Relaxed structures from a DFT study of gaseous GeH2(NMe3); name: dihydrido(trimethylamine)germanium

They can include metastable forms and fragments. An ion may have rearranged or come apart. Learned potentials proposed many of the starting structures.

The neutral form of GeH2(NMe3) (3 C, 1 Ge, 11 H and 1 N atoms, singlet), relaxed in ωB97X-D3(BJ):
16
pbc="F F F"
Ge -0.462 1.234 -1.723
H -0.219 -0.077 -2.599
H -1.992 0.876 -1.441
C -0.323 0.899 1.189
N 0.061 0.091 0.019
C 1.522 -0.094 -0.018
C -0.616 -1.216 0.06
H -0.031 0.394 2.126
H -1.41 1.052 1.177
H 0.172 1.878 1.129
H 1.788 -0.67 -0.914
H 2.009 0.889 -0.073
H 1.871 -0.631 0.882
H -1.702 -1.058 0.054
H -0.343 -1.79 -0.835
H -0.324 -1.776 0.967

The cation of GeH2(NMe3) (3 C, 1 Ge, 11 H and 1 N atoms, charge +1, doublet), relaxed in ωB97X-D3(BJ):
16
pbc="F F F"
Ge -0.54 1.002 -1.657
H -0.063 0.03 -2.749
H -2.06 1.107 -1.447
C -0.336 0.914 1.186
N 0.05 0.082 0.008
C 1.531 -0.094 -0.032
C -0.622 -1.249 0.08
H -0.016 0.408 2.109
H -1.426 1.045 1.2
H 0.154 1.894 1.118
H 1.804 -0.698 -0.907
H 2.015 0.89 -0.095
H 1.862 -0.606 0.884
H -1.711 -1.109 0.1
H -0.339 -1.85 -0.795
H -0.303 -1.766 0.997

The anion of GeH2(NMe3) (3 C, 1 Ge, 11 H and 1 N atoms, charge -1, doublet), relaxed in ωB97X-D3(BJ):
16
pbc="F F F"
Ge -1.006 3.444 -1.991
H -1.398 2.901 -0.517
H -0.41 2.001 -2.416
C -1.043 -0.575 -0.196
N 0.022 -0.475 0.792
C 0.593 -1.771 1.086
C 1.043 0.471 0.362
H -0.688 -1.015 -1.155
H -1.439 0.426 -0.421
H -1.857 -1.208 0.197
H 1.365 -1.678 1.868
H -0.189 -2.455 1.456
H 1.068 -2.246 0.194
H 0.579 1.438 0.12
H 1.781 0.615 1.17
H 1.582 0.125 -0.548

The neutral form of GeH(NMe3) (3 C, 1 Ge, 10 H and 1 N atoms, doublet), relaxed in ωB97X-D3(BJ):
15
pbc="F F F"
Ge 1.439 1.563 -0.94
H 2.58 0.502 -0.56
C 0.361 -0.057 1.337
N 0.033 0.159 -0.082
C -1.303 0.764 -0.212
C 0.095 -1.111 -0.824
H 1.366 -0.491 1.411
H 0.358 0.91 1.859
H -0.373 -0.735 1.81
H -1.316 1.726 0.318
H -1.513 0.949 -1.274
H -2.078 0.099 0.208
H -0.65 -1.829 -0.435
H 1.103 -1.534 -0.728
H -0.103 -0.916 -1.887

The cation of GeH(NMe3) (3 C, 1 Ge, 10 H and 1 N atoms, charge +1, singlet), relaxed in ωB97X-D3(BJ):
15
pbc="F F F"
Ge -0.991 1.075 1.676
H 0.247 0.635 2.561
C -0.125 -1.325 0.413
N -0.143 0.124 0.075
C -0.987 0.362 -1.129
C 1.235 0.635 -0.152
H -1.144 -1.658 0.667
H 0.548 -1.497 1.263
H 0.224 -1.906 -0.455
H -0.563 -0.173 -1.992
H -1.021 1.438 -1.346
H -2.007 0 -0.94
H 1.663 0.158 -1.047
H 1.861 0.409 0.721
H 1.202 1.723 -0.314

The anion of GeH(NMe3) (3 C, 1 Ge, 10 H and 1 N atoms, charge -1, triplet), relaxed in ωB97X-D3(BJ):
15
pbc="F F F"
Ge 3.043 2.438 -1.665
H 1.432 2.654 -1.581
C 0.225 0.62 1.007
N -0.693 -0.081 0.121
C -1.339 -1.187 0.794
C -0.015 -0.517 -1.091
H 0.719 1.439 0.463
H -0.33 1.039 1.864
H 1.022 -0.05 1.402
H -1.886 -0.824 1.68
H -2.063 -1.671 0.119
H -0.616 -1.966 1.135
H 0.76 -1.29 -0.885
H 0.487 0.338 -1.568
H -0.749 -0.943 -1.796
